Relaxed point defects in PrTeI (Pmmn)

Each is one defect in a periodic cell, named by the atoms that it adds and removes. Nearby atoms may have rearranged, and its site needn't be the most stable one. Unless it was free, the lattice is the bulk crystal's, which may come from another functional.

One interstitial Na atom (I32NaPr32Te32, atomic moments summing to 0.4 μB), relaxed in r2SCAN+rVV10:
97
Lattice="0 0 17.5024 -9.0717 12.6212 8.7512 -9.0717 -12.6212 8.7512" pbc="T T T"
I -3.394 -1.541 5.295
Pr -5.677 -7.885 7.448
Pr -5.676 -1.566 7.472
Pr -1.136 -1.564 7.492
Pr -5.674 4.735 7.491
Te -5.656 -4.731 7.681
Te -5.66 1.58 7.709
Te -7.949 -7.886 9.739
Te -7.945 -1.572 9.738
Te -3.416 -1.573 9.747
Te -7.944 11.041 9.738
Te -7.917 4.734 9.783
Te -3.441 4.734 9.788
Pr -7.954 -4.696 9.9
Pr -7.918 1.575 9.975
Pr -3.394 1.573 9.968
Pr -7.922 7.892 9.975
Na -5.674 -7.889 11.975
I -10.181 -11.01 12.14
I -10.179 -4.766 12.14
I -5.663 -4.738 12.132
I -10.187 1.556 12.173
I -5.663 1.559 12.166
I -1.141 1.559 12.169
I -10.19 7.912 12.171
I -12.466 -1.61 14.044
I -3.419 -1.615 14.05
I -12.451 -7.888 14.076
I -7.924 -7.887 14.137
I -7.927 -1.615 14.051
I -12.459 4.733 14.052
I -7.933 4.733 14.053
I -3.423 4.733 14.052
Pr -14.747 -1.585 16.22
Pr -10.203 -1.589 16.237
Pr -1.151 -1.59 16.231
Pr -10.187 4.735 16.24
Pr -10.249 -7.888 16.328
Pr -5.679 -1.578 16.258
Pr -5.685 4.735 16.264
Pr -5.676 -7.888 16.416
Te -14.732 1.579 16.436
Te -10.165 1.576 16.427
Te -1.15 1.577 16.436
Te -10.161 7.891 16.422
Te -10.191 -11.037 16.466
Te -14.735 -4.733 16.461
Te -10.195 -4.738 16.47
Te -5.661 -4.74 16.485
Te -5.659 1.577 16.462
Te -12.484 -1.579 18.493
Te -7.949 -1.574 18.509
Te -3.402 -1.573 18.505
Te -12.482 4.735 18.496
Te -7.952 4.734 18.517
Te -3.406 4.735 18.507
Te -7.953 11.042 18.515
Te -7.982 -7.887 18.583
Pr -12.428 1.548 18.645
Pr -12.423 7.921 18.642
Pr -12.47 -4.728 18.722
Pr -7.938 -4.721 18.74
Pr -17.03 1.545 18.652
Pr -7.924 1.577 18.718
Pr -3.4 1.578 18.722
Pr -7.922 7.891 18.715
I -14.737 -4.713 20.918
I -10.215 -4.714 20.922
I -5.667 -4.723 20.926
I -14.737 1.583 20.886
I -10.222 1.61 20.891
I -5.666 1.594 20.913
I -10.22 7.854 20.888
I -5.665 7.874 20.911
I -7.959 -7.889 22.803
I -17.004 -1.537 22.806
I -12.495 -1.536 22.803
I -7.949 -1.542 22.796
I -7.959 4.732 22.827
I -7.95 11.005 22.794
I -12.488 4.732 22.887
Pr -10.247 -7.885 24.98
Pr -14.757 -1.574 25.012
Pr -10.226 -1.561 24.982
Pr -10.176 4.735 25.072
Te -14.728 -4.731 25.211
Te -10.218 -4.729 25.185
Te -14.729 1.585 25.237
Te -10.197 1.584 25.226
Te -10.199 7.884 25.224
Te -12.476 -1.578 27.257
Te -12.44 4.735 27.333
Pr -12.468 -4.729 27.472
Pr -17.006 1.566 27.488
Pr -12.458 1.566 27.497
Pr -12.461 7.902 27.494
I -14.739 1.567 29.678

One interstitial B atom (BI16Pr16Te16, charge +3), loosely relaxed in r2SCAN+rVV10:
49
Lattice="0 -12.6212 0 9.0717 -6.3106 -8.7512 9.0717 -6.3106 8.7512" pbc="T T T"
Pr 9.928 -17.431 -7.452
Pr 10.223 -10.958 -7.293
I 7.864 -17.226 -5.199
I 7.934 -11.19 -5.22
I 12.47 -11.239 -5.146
I 5.892 -8.032 -3.667
I 10.271 -7.884 -3.498
I 10.177 -14.229 -3.405
I 5.62 -14.073 -3.391
Pr 3.405 -7.484 -1.974
Pr 8.036 -7.981 -1.358
Pr 7.938 -14.33 -1.261
Pr 12.474 -20.576 -1.203
Pr 12.475 -14.28 -1.217
Pr 3.403 -14.141 -1.215
Te 16.952 -23.734 -0.983
Te 12.485 -17.426 -0.973
Te 8.001 -11.125 -0.985
Te 12.471 -11.109 -0.953
Te 7.806 -17.48 -0.875
Te 17.138 -17.472 -0.87
Te 3.405 -4.59 -0.868
Te 3.405 -10.679 -0.812
Te 5.355 -7.904 0.748
Te 1.467 -7.889 0.753
B 3.41 -9.119 0.886
Te 14.794 -20.593 1.003
Te 10.17 -14.283 0.999
Te 14.772 -14.276 1.003
Te 10.153 -7.978 0.997
Te 5.651 -14.184 1.073
Te 1.154 -1.537 1.071
Pr 10.209 -17.442 1.292
Pr 14.743 -17.436 1.308
Pr 5.958 -11.154 1.292
Pr 10.272 -11.14 1.316
Pr 14.68 -11.133 1.314
Pr 5.654 -4.676 1.461
I 3.42 -10.198 3.066
I 7.95 -17.518 3.516
I 12.466 -17.379 3.494
I 12.477 -11.18 3.608
I 8.007 -10.913 3.551
I 9.983 -14.291 5.084
I 5.617 -14.177 5.263
I 5.704 -7.877 5.347
I 10.258 -7.765 5.369
Pr 7.846 -14.283 7.407
Pr 7.938 -8.01 7.499

One interstitial B atom (BI16Pr16Te16, charge +1), relaxed in r2SCAN+rVV10:
49
Lattice="0 -12.6212 0 9.0717 -6.3106 -8.7512 9.0717 -6.3106 8.7512" pbc="T T T"
Pr 10.258 -10.863 -7.513
Pr 10.432 -17.222 -7.366
I 8.049 -11.225 -5.316
I 12.467 -11.183 -5.303
I 8.092 -17.258 -5.232
I 12.437 -17.893 -5.072
I 5.982 -7.919 -3.664
I 5.694 -14.149 -3.46
I 10.26 -14.261 -3.407
I 10.213 -8.175 -3.352
Pr 3.417 -7.496 -1.984
Pr 7.95 -14.19 -1.253
Pr 3.406 -13.987 -1.315
Pr 12.472 -14.229 -1.163
Te 3.434 -10.685 -1.22
Pr 7.977 -7.961 -1.22
Pr 12.477 -20.568 -1.143
Te 3.407 -4.512 -1.067
Te 17.05 -17.395 -0.956
Te 7.902 -17.397 -0.942
Te 12.47 -17.405 -0.903
Te 17.091 -23.686 -0.843
Te 7.824 -11.061 -0.819
Te 12.486 -11.087 -0.8
B 3.4 -9.181 0.589
Te 1.509 -7.829 0.71
Te 5.291 -7.843 0.716
Te 10.156 -14.239 1.037
Te 14.797 -14.245 1.028
Te 5.617 -14.105 0.978
Te 1.184 -1.475 0.968
Te 14.789 -20.561 1.078
Te 10.162 -7.929 1.076
Pr 10.169 -17.387 1.32
Pr 14.782 -17.392 1.306
Pr 5.617 -4.562 1.252
Pr 10.134 -11.088 1.385
Pr 14.826 -11.1 1.403
Pr 5.437 -10.933 1.438
I 7.82 -17.537 3.446
I 12.482 -17.327 3.475
I 7.812 -10.959 3.523
I 12.464 -11.265 3.582
I 9.928 -14.286 5.103
I 5.615 -7.943 5.343
I 10.198 -7.819 5.287
I 5.672 -14.349 5.4
Pr 7.913 -14.271 7.531
Pr 7.931 -7.881 7.486

One interstitial B atom (BI16Pr16Te16, charge -1), loosely relaxed in r2SCAN+rVV10:
49
Lattice="0 -12.6212 0 9.0717 -6.3106 -8.7512 9.0717 -6.3106 8.7512" pbc="T T T"
Pr 9.987 -17.264 -7.677
Te 9.807 -14.087 -7.532
Pr 10.165 -11.005 -7.466
I 7.866 -17.364 -5.302
I 12.489 -10.969 -5.303
I 7.871 -10.868 -5.274
I 10.26 -14.222 -3.495
I 10.267 -7.725 -3.49
I 5.616 -14.249 -3.441
I 5.444 -8.02 -3.121
Pr 12.475 -20.482 -1.256
Pr 7.951 -14.172 -1.33
Pr 12.475 -14.171 -1.258
Pr 7.955 -7.822 -1.32
Te 16.834 -23.614 -1.175
Pr 3.397 -14.382 -1.157
Te 8.139 -10.996 -1.19
Te 7.975 -17.302 -1.038
Te 12.48 -17.32 -1.019
Te 16.978 -17.295 -1.018
Te 3.384 -11.271 -1.05
Te 12.476 -11.013 -1.044
Te 3.401 -4.867 -0.893
Pr 3.401 -8.091 -0.536
Te 14.7 -20.474 0.995
Te 5.769 -14.177 0.967
Te 10.201 -14.175 0.968
Te 14.739 -14.164 0.976
Pr 5.89 -10.957 1.033
B 3.398 -10.135 0.981
Te 10.238 -7.865 0.989
Te 1.044 -1.555 0.986
Pr 10.215 -17.329 1.24
Pr 10.236 -11.019 1.234
Pr 14.721 -11.01 1.227
Te 6.085 -7.783 1.202
Pr 14.736 -17.321 1.252
Pr 5.724 -4.699 1.265
I 3.424 -11.193 3.068
I 12.465 -17.345 3.445
I 7.991 -11.105 3.426
I 12.482 -11.121 3.435
I 8.006 -17.179 3.468
I 5.632 -14.047 5.278
I 5.633 -7.912 5.267
I 10.251 -7.925 5.308
I 10.422 -14.271 5.624
Pr 7.929 -7.856 7.441
Pr 7.929 -14.125 7.458

One interstitial B atom (BI16Pr16Te16, atomic moments summing to 0.5 μB), loosely relaxed in r2SCAN+rVV10:
49
Lattice="0 -12.6212 0 9.0717 -6.3106 -8.7512 9.0717 -6.3106 8.7512" pbc="T T T"
Pr 10.267 -10.987 -7.555
Pr 10.448 -17.297 -7.383
I 8.073 -17.22 -5.284
I 8.045 -11.152 -5.327
I 12.479 -11.068 -5.308
I 12.451 -17.763 -5.02
I 5.921 -7.841 -3.619
I 5.7 -14.134 -3.454
I 10.256 -14.208 -3.422
I 10.195 -8.083 -3.348
Pr 3.419 -7.707 -1.736
Pr 3.4 -14.082 -1.291
Pr 12.474 -20.558 -1.18
Pr 7.94 -14.195 -1.244
Pr 12.475 -14.225 -1.196
Te 3.416 -10.879 -1.208
Pr 7.918 -7.946 -1.186
Te 3.415 -4.613 -1.09
Te 7.952 -17.374 -0.965
Te 17.013 -17.386 -0.978
Te 17.089 -23.696 -0.866
Te 12.469 -17.394 -0.907
Te 7.835 -11.057 -0.855
Te 12.477 -11.082 -0.855
B 3.395 -9.206 0.532
Te 1.419 -7.878 0.853
Te 5.391 -7.866 0.861
Te 5.636 -14.155 0.974
Te 10.181 -14.224 1.017
Te 14.778 -14.236 1.014
Te 1.163 -1.544 0.974
Te 14.774 -20.547 1.057
Te 10.177 -7.915 1.059
Pr 5.628 -4.669 1.214
Pr 10.175 -17.38 1.323
Pr 14.779 -17.392 1.306
Pr 10.132 -11.073 1.348
Pr 14.81 -11.086 1.359
Pr 5.416 -10.979 1.401
I 7.836 -17.449 3.453
I 12.482 -17.301 3.477
I 12.462 -11.07 3.504
I 7.806 -10.958 3.479
I 9.986 -14.206 5.147
I 5.623 -7.885 5.326
I 10.182 -7.845 5.286
I 5.691 -14.338 5.406
Pr 7.937 -7.896 7.497
Pr 7.966 -14.268 7.561

One interstitial B atom (BI16Pr16Te16, charge +2, atomic moments summing to 0.5 μB), relaxed in r2SCAN+rVV10:
49
Lattice="0 -12.6212 0 9.0717 -6.3106 -8.7512 9.0717 -6.3106 8.7512" pbc="T T T"
Pr 10.255 -17.246 -7.457
Pr 10.254 -10.843 -7.448
I 8.073 -11.274 -5.274
I 12.465 -11.223 -5.263
I 12.443 -17.507 -5.221
I 8.084 -17.269 -5.216
I 6.029 -8.115 -3.677
I 10.272 -14.252 -3.366
I 5.709 -14.19 -3.444
I 10.31 -8.026 -3.387
Pr 3.425 -7.351 -2.213
Pr 3.411 -14.034 -1.331
Pr 8.05 -7.943 -1.274
Pr 7.968 -14.216 -1.238
Te 3.423 -10.646 -1.179
Pr 12.471 -20.585 -1.064
Pr 12.467 -14.263 -1.111
Te 3.424 -4.499 -0.989
Te 16.992 -23.687 -0.895
Te 7.892 -17.413 -0.89
Te 17.066 -17.409 -0.918
Te 7.93 -11.07 -0.855
Te 12.471 -17.425 -0.847
Te 12.461 -11.105 -0.738
B 3.409 -8.926 0.238
Te 1.505 -7.81 0.632
Te 5.311 -7.818 0.649
Te 5.609 -14.08 0.991
Te 1.184 -1.451 0.965
Te 14.823 -20.582 1.102
Te 10.137 -14.265 1.075
Te 14.819 -14.265 1.057
Te 10.131 -7.959 1.111
Pr 5.602 -10.947 1.34
Pr 5.634 -4.544 1.335
Pr 10.174 -17.411 1.378
Pr 14.79 -17.412 1.356
Pr 10.137 -11.118 1.441
Pr 14.806 -11.125 1.428
I 7.817 -17.587 3.502
I 12.494 -17.411 3.531
I 7.792 -10.951 3.558
I 12.474 -11.439 3.694
I 9.882 -14.4 5.089
I 10.196 -7.854 5.295
I 5.559 -14.278 5.363
I 5.586 -7.933 5.373
Pr 7.826 -14.25 7.463
Pr 7.909 -7.908 7.479

One interstitial C atom (CI16Pr16Te16, charge +2), loosely relaxed in r2SCAN+rVV10:
49
Lattice="0 -12.6212 0 9.0717 -6.3106 -8.7512 9.0717 -6.3106 8.7512" pbc="T T T"
Pr 10.424 -17.116 -7.436
Pr 10.283 -10.752 -7.382
I 8.048 -11.216 -5.258
I 8.175 -17.206 -5.245
I 12.469 -11.27 -5.213
I 12.447 -17.705 -5.139
I 6.083 -7.962 -3.73
I 5.701 -14.142 -3.467
I 10.262 -14.265 -3.368
I 10.291 -8.139 -3.371
Pr 3.407 -7.294 -2.314
Pr 3.408 -13.994 -1.343
Te 3.451 -10.517 -1.3
Pr 8.027 -7.997 -1.28
Pr 7.944 -14.232 -1.247
Pr 12.472 -20.619 -1.064
Pr 12.469 -14.28 -1.123
Te 3.413 -4.448 -0.975
Te 7.814 -17.454 -0.854
Te 17.154 -17.463 -0.872
Te 17.075 -23.713 -0.845
Te 12.461 -17.452 -0.849
Te 7.851 -11.086 -0.822
Te 12.484 -11.133 -0.683
C 3.401 -9.188 0.521
Te 1.599 -7.767 0.485
Te 5.182 -7.786 0.522
Te 10.127 -14.287 1.043
Te 14.823 -14.294 1.033
Te 5.594 -14.009 0.988
Te 1.204 -1.382 0.973
Te 14.831 -20.611 1.092
Te 10.123 -7.982 1.1
Pr 14.802 -17.448 1.335
Pr 10.15 -17.437 1.366
Pr 14.874 -11.157 1.447
Pr 10.087 -11.139 1.43
Pr 5.473 -10.826 1.382
Pr 5.593 -4.452 1.374
I 7.798 -17.627 3.495
I 12.492 -17.347 3.509
I 7.745 -10.928 3.548
I 12.447 -11.476 3.702
I 9.835 -14.374 5.026
I 10.2 -7.827 5.281
I 5.572 -14.309 5.365
I 5.605 -7.961 5.381
Pr 7.846 -14.316 7.445
Pr 7.936 -7.929 7.486

One interstitial C atom (CI16Pr16Te16, charge +4), loosely relaxed in r2SCAN+rVV10:
49
Lattice="0 -12.6212 0 9.0717 -6.3106 -8.7512 9.0717 -6.3106 8.7512" pbc="T T T"
Pr 10.214 -17.216 -7.642
I 7.998 -17.221 -5.406
I 12.425 -17.188 -5.392
I 8.107 -11.058 -5.273
I 12.306 -10.94 -5.269
I 10.209 -7.589 -3.678
I 5.727 -14.286 -3.58
I 5.757 -7.523 -3.595
I 10.215 -14.372 -3.4
Pr 12.425 -20.839 -1.583
Pr 7.972 -8.215 -1.599
Pr 7.841 -14.257 -1.368
Pr 12.581 -14.269 -1.36
Pr 3.455 -14.059 -1.375
Pr 3.429 -7.763 -1.426
Te 16.921 -23.548 -1.068
Te 16.909 -17.231 -1.082
Te 3.498 -10.915 -1.069
Te 3.497 -4.603 -1.076
Te 8.102 -11.23 -0.885
Te 12.313 -11.237 -0.873
Te 8.347 -17.552 -0.685
Te 12.034 -17.558 -0.674
C 10.185 -16.715 -0.147
Te 5.853 -7.756 0.744
Te 14.537 -20.378 0.76
Te 10.184 -7.969 0.759
Te 1.144 -7.755 0.803
Te 1.148 -1.457 0.779
Te 14.767 -14.157 0.914
Te 5.665 -14.145 0.912
Te 10.196 -14.919 0.97
Pr 1.136 -4.613 1.071
Pr 5.651 -10.958 1.259
Pr 14.765 -10.96 1.256
Pr 14.953 -17.281 1.38
Pr 5.465 -4.658 1.379
Pr 10.193 -10.891 1.502
Pr 10.22 -17.98 2.467
I 12.52 -11.06 3.495
I 7.864 -10.951 3.518
I 12.852 -17.07 3.697
I 7.594 -17.029 3.667
I 10.221 -7.521 5.014
I 10.19 -14.133 5.141
I 5.596 -13.896 5.162
I 5.618 -7.898 5.177
Pr 7.9 -14.084 7.349
Pr 7.905 -7.755 7.371

One interstitial C atom (CI16Pr16Te16, atomic moments summing to 1.1 μB), loosely relaxed in r2SCAN+rVV10:
49
Lattice="0 -12.6212 0 9.0717 -6.3106 -8.7512 9.0717 -6.3106 8.7512" pbc="T T T"
Pr 10.211 -17.407 -7.54
Pr 10.203 -11.065 -7.519
I 7.902 -11.044 -5.357
I 12.504 -11.043 -5.356
I 7.946 -17.405 -5.349
I 12.468 -17.406 -5.345
I 10.205 -14.037 -3.598
I 5.739 -14.198 -3.476
I 5.617 -8 -3.498
I 10.206 -7.979 -3.519
Pr 12.503 -20.553 -1.361
Pr 7.913 -7.926 -1.356
Pr 8.082 -14.251 -1.278
Pr 12.334 -14.26 -1.293
Pr 3.454 -14.238 -1.316
Te 7.79 -17.411 -1.192
Te 12.622 -17.421 -1.2
Pr 3.433 -7.924 -1.217
Te 16.997 -23.701 -1.031
Te 17.017 -17.39 -1.029
Te 3.436 -11.079 -1.017
Te 3.399 -4.764 -1.023
Te 8.036 -11.075 -0.923
Te 12.383 -11.082 -0.932
C 10.22 -14.857 -0.084
Pr 10.212 -17.179 0.871
Te 5.732 -14.229 0.948
Te 14.68 -14.232 0.927
Te 10.209 -7.717 0.885
Te 1.133 -1.616 0.907
Te 14.696 -20.552 0.975
Te 1.135 -7.928 0.987
Te 5.72 -7.923 0.98
Pr 14.719 -17.388 1.206
Pr 5.69 -11.088 1.242
Pr 14.738 -11.095 1.226
Pr 5.695 -4.765 1.215
Pr 10.218 -10.703 1.364
Te 10.058 -13.955 1.747
I 8.063 -17.298 3.268
I 12.351 -17.299 3.263
I 12.517 -11.066 3.487
I 7.91 -10.982 3.5
I 5.728 -14.319 5.245
I 5.604 -7.928 5.263
I 10.222 -7.826 5.265
I 10.217 -14.205 5.384
Pr 7.897 -7.926 7.419
Pr 7.914 -14.236 7.523

One interstitial C atom (CI16Pr16Te16, charge -2), relaxed in r2SCAN+rVV10:
49
Lattice="0 -12.6212 0 9.0717 -6.3106 -8.7512 9.0717 -6.3106 8.7512" pbc="T T T"
Pr 10.209 -17.395 -7.56
Pr 10.211 -11.051 -7.511
I 12.456 -17.366 -5.362
I 7.925 -11.046 -5.351
I 12.506 -11.015 -5.361
I 7.967 -17.364 -5.35
I 10.235 -13.916 -3.594
I 5.638 -7.982 -3.49
I 10.216 -7.927 -3.479
I 5.752 -14.213 -3.431
Pr 3.478 -14.23 -1.317
Pr 3.421 -7.909 -1.265
Pr 7.94 -7.895 -1.268
Pr 12.473 -20.523 -1.249
Te 7.717 -17.436 -1.204
Te 12.705 -17.447 -1.182
Pr 8.204 -14.258 -1.159
Pr 12.224 -14.268 -1.131
Te 16.989 -23.69 -1.028
Te 17.032 -17.381 -1.01
Te 3.414 -11.065 -1.042
Te 12.504 -11.054 -1.027
Te 7.922 -11.046 -1.036
Te 3.373 -4.757 -1.035
C 10.207 -15.126 -0.301
Pr 10.2 -17.161 0.885
Te 10.197 -7.804 0.939
Te 1.133 -1.602 0.924
Te 14.759 -20.55 1.015
Te 5.676 -14.219 0.992
Te 14.744 -14.228 1.022
Te 1.146 -7.917 0.974
Te 5.648 -7.919 0.989
Pr 14.701 -17.382 1.229
Pr 5.702 -11.09 1.219
Pr 14.714 -11.095 1.242
Pr 10.209 -10.916 1.159
Pr 5.709 -4.752 1.195
Te 10.204 -14.001 1.554
I 8 -17.351 3.298
I 12.384 -17.405 3.306
I 7.943 -10.897 3.418
I 12.463 -10.908 3.432
I 5.708 -14.295 5.282
I 5.577 -7.976 5.33
I 10.192 -7.833 5.313
I 10.19 -14.166 5.352
Pr 7.849 -7.92 7.447
Pr 7.911 -14.22 7.514

One interstitial C atom (CI16Pr16Te16, charge -1, atomic moments summing to 0.6 μB), loosely relaxed in r2SCAN+rVV10:
49
Lattice="0 -12.6212 0 9.0717 -6.3106 -8.7512 9.0717 -6.3106 8.7512" pbc="T T T"
Pr 10.211 -17.399 -7.544
Pr 10.196 -11.054 -7.518
I 7.942 -17.408 -5.356
I 12.48 -17.407 -5.362
I 7.905 -11.029 -5.354
I 12.493 -10.995 -5.359
I 10.222 -14.037 -3.672
I 5.726 -14.193 -3.482
I 5.635 -8.011 -3.469
I 10.203 -7.93 -3.49
Pr 12.467 -20.488 -1.288
Pr 8.151 -14.293 -1.314
Pr 3.462 -14.245 -1.317
Pr 7.937 -7.929 -1.293
Te 7.761 -17.444 -1.174
Te 12.61 -17.382 -1.154
Pr 12.228 -14.212 -1.247
Pr 3.429 -7.929 -1.226
Te 17.005 -23.685 -1.041
Te 17.01 -17.372 -1.019
Te 3.424 -11.085 -1.029
Te 8.009 -11.093 -0.974
Te 12.436 -11.031 -0.994
Te 3.385 -4.772 -1.027
C 10.17 -14.92 -0.193
Te 5.752 -14.243 0.927
Te 14.686 -14.203 0.944
Te 10.2 -7.746 0.942
Te 1.123 -1.607 0.902
Te 14.72 -20.523 0.993
Pr 10.173 -17.092 0.951
Te 1.134 -7.92 0.98
Te 5.69 -7.94 0.996
Pr 14.692 -17.351 1.221
Pr 5.706 -11.116 1.215
Pr 14.733 -11.068 1.207
Pr 5.693 -4.775 1.211
Pr 10.224 -10.811 1.275
Te 10.387 -14.019 1.699
I 7.988 -17.352 3.32
I 12.388 -17.44 3.312
I 7.932 -11.027 3.451
I 12.52 -10.983 3.46
I 5.698 -14.274 5.281
I 5.571 -7.946 5.281
I 10.202 -7.867 5.287
I 10.206 -14.203 5.394
Pr 7.856 -7.91 7.415
Pr 7.906 -14.21 7.523

One interstitial C atom (CI16Pr16Te16, charge +1, atomic moments summing to 0.6 μB), loosely relaxed in r2SCAN+rVV10:
49
Lattice="0 -12.6212 0 9.0717 -6.3106 -8.7512 9.0717 -6.3106 8.7512" pbc="T T T"
Pr 10.228 -10.895 -7.475
I 8.135 -17.262 -5.321
I 7.996 -11.142 -5.286
I 12.458 -11.111 -5.261
I 12.443 -17.712 -5.085
I 5.844 -7.808 -3.586
I 5.698 -14.14 -3.468
I 10.258 -14.226 -3.422
I 10.193 -8.074 -3.385
Pr 3.364 -7.729 -1.693
Pr 3.404 -14.181 -1.325
Pr 7.956 -14.229 -1.27
Pr 7.945 -7.971 -1.253
Pr 12.466 -20.556 -1.176
Pr 12.476 -14.223 -1.189
Te 3.548 -10.863 -1.222
Te 3.404 -4.648 -1.023
Te 17.102 -23.657 -0.888
Te 7.878 -17.418 -0.933
Te 12.459 -17.397 -0.916
Te 17.041 -17.359 -0.95
Te 12.501 -11.078 -0.855
Te 7.846 -11.084 -0.85
C 3.432 -9.26 0.488
Te 5.331 -7.962 0.911
Te 1.369 -7.814 0.874
Te 1.185 -1.484 0.95
Te 14.774 -20.53 1.05
Te 5.639 -14.184 0.97
Te 10.162 -14.234 1.016
Te 14.786 -14.216 1.017
Te 10.134 -7.923 1.036
Pr 10.167 -17.388 1.31
Pr 14.763 -17.369 1.302
Pr 10.177 -11.083 1.342
Pr 1.389 -10.913 1.287
Pr 5.61 -4.647 1.287
Pr 5.524 -11.052 1.429
Pr 14.827 -11.068 1.364
I 7.841 -17.493 3.467
I 12.465 -17.298 3.474
I 7.856 -10.962 3.505
I 12.484 -11.034 3.511
I 9.999 -14.181 5.153
I 5.621 -7.929 5.33
I 10.2 -7.805 5.28
I 5.66 -14.317 5.371
Pr 7.913 -14.224 7.524
Pr 7.93 -7.867 7.485

One interstitial C atom (CI16Pr16Te16, charge +3, atomic moments summing to 0.6 μB), relaxed in r2SCAN+rVV10:
49
Lattice="0 -12.6212 0 9.0717 -6.3106 -8.7512 9.0717 -6.3106 8.7512" pbc="T T T"
Pr 10.21 -17.287 -7.605
I 7.986 -17.274 -5.383
I 12.426 -17.291 -5.374
I 8.03 -11.053 -5.361
I 12.396 -10.956 -5.371
I 5.712 -14.309 -3.581
I 10.202 -7.777 -3.6
I 10.202 -14.334 -3.458
I 5.779 -7.55 -3.52
Pr 12.449 -20.647 -1.443
Pr 3.426 -14.113 -1.391
Pr 7.859 -14.146 -1.387
Pr 12.546 -14.148 -1.393
Pr 7.967 -8.031 -1.429
Pr 3.416 -7.835 -1.401
Te 16.948 -23.608 -1.052
Te 16.965 -17.289 -1.125
Te 3.449 -4.659 -1.128
Te 3.47 -10.974 -1.049
Te 8.107 -11.099 -0.873
Te 12.308 -11.096 -0.88
Te 8.358 -17.371 -0.841
Te 12.064 -17.373 -0.833
C 10.208 -16.768 0.042
Te 14.659 -20.451 0.842
Te 1.142 -7.817 0.83
Te 5.734 -7.825 0.831
Te 1.134 -1.519 0.791
Te 10.205 -14.788 0.904
Te 5.659 -14.163 0.875
Te 14.764 -14.178 0.863
Te 10.207 -7.738 0.885
Pr 1.139 -4.671 1.092
Pr 14.879 -17.319 1.23
Pr 14.765 -11.004 1.242
Pr 5.546 -4.696 1.22
Pr 5.647 -10.998 1.252
Pr 10.198 -10.702 1.487
Pr 10.2 -17.655 2.512
I 12.49 -11.202 3.463
I 7.885 -11.006 3.504
I 7.438 -17.144 3.701
I 12.97 -17.141 3.694
I 10.226 -7.461 5.028
I 10.189 -14.356 5.137
I 5.593 -13.914 5.213
I 5.62 -7.957 5.169
Pr 7.918 -7.81 7.346
Pr 7.919 -14.155 7.37
